Relaxed structures: GaSb/In0.375Al0.625As0.6875Sb0.3125 on GaSb(001)

Each layer is strained to the substrate's lattice, and an alloy is one quasirandom cell.

A superlattice of the two layers (Al15As15Ga24In9Sb33), relaxed in r2SCAN:
96
Lattice="8.6394 0 0 0 8.6394 0 0 0 35.7735" pbc="T T T"
Ga 8.601 4.374 0.714
Ga 8.631 8.61 0.749
Ga 4.343 4.47 0.834
Ga 4.316 8.529 0.844
Sb 2.127 4.37 2.266
Sb 6.502 4.374 2.324
Sb 2.131 8.608 2.308
Sb 6.497 8.609 2.316
Ga 2.148 2.179 3.768
Ga 6.482 2.168 3.789
Ga 2.123 6.478 3.851
Ga 6.509 6.494 3.875
Sb 0.001 2.168 5.32
Sb 4.311 2.167 5.307
Sb 4.311 6.48 5.339
Sb 0.003 6.483 5.4
Ga 4.316 0.008 6.848
Ga 0.002 0.022 6.871
Ga 0 4.306 6.875
Ga 4.318 4.316 6.852
Sb 2.163 0.006 8.381
Sb 6.476 0.005 8.381
Sb 2.164 4.314 8.383
Sb 6.475 4.314 8.383
Ga 2.161 2.158 9.9
Ga 6.481 2.16 9.906
Ga 2.16 6.48 9.899
Ga 6.483 6.477 9.905
Sb 0.006 2.16 11.424
Sb 4.317 2.152 11.408
Sb 0.006 6.471 11.435
Sb 4.318 6.478 11.423
Ga 0.003 0.003 12.946
Ga 4.322 0.006 12.935
Ga 4.309 4.303 12.924
Ga 0.015 4.307 12.968
Sb 6.459 4.292 14.44
Sb 2.17 0.009 14.462
Sb 6.476 0.008 14.456
Sb 2.188 4.294 14.495
Ga 6.451 6.461 15.924
Ga 2.189 2.128 16.044
Ga 6.468 2.157 16
Ga 2.198 6.491 15.97
Sb 8.625 6.422 17.386
Sb 8.628 2.185 17.516
Sb 4.348 6.493 17.514
Sb 4.352 2.111 17.599
Al -0.001 4.365 19.002
Al 4.329 4.336 19.051
Al 4.443 8.582 19.173
In 8.546 8.556 19.151
Sb 2.14 4.434 20.546
Sb 6.506 4.417 20.555
Sb 2.25 8.519 20.666
As 6.397 8.495 20.693
In 6.528 2.089 22.102
In 2.082 2.188 22.173
Al 6.465 6.518 22.194
Al 2.171 6.442 22.278
As 8.622 6.489 23.527
As 4.336 6.368 23.573
As 8.609 2.139 23.694
Sb 4.328 2.246 23.77
In 8.622 4.356 25.128
Al 4.333 4.472 25.166
In 4.32 8.484 25.16
In 0.003 8.594 25.157
As 2.276 4.366 26.567
As 6.361 4.37 26.57
As 2.175 8.601 26.677
As 6.469 8.602 26.675
Al 6.35 2.189 27.842
Al 2.303 2.174 27.865
Al 2.196 6.466 27.944
Al 6.45 6.456 27.927
As 8.631 6.391 29.123
Sb 8.633 2.249 29.21
As 4.343 2.146 29.32
As 4.338 6.493 29.275
Al 4.33 4.351 30.592
Al 8.637 4.482 30.636
In 8.551 8.503 30.692
Al 4.413 8.601 30.669
Sb 6.476 4.446 32.142
Sb 2.168 4.466 32.137
Sb 2.247 8.535 32.2
As 6.378 8.508 32.188
In 6.54 2.081 33.623
In 2.055 2.194 33.715
Al 6.439 6.571 33.741
Al 2.183 6.489 33.846
As 8.609 6.515 35.085
As 4.335 6.505 35.158
Sb 4.326 2.174 35.288
As 8.594 2.153 35.261
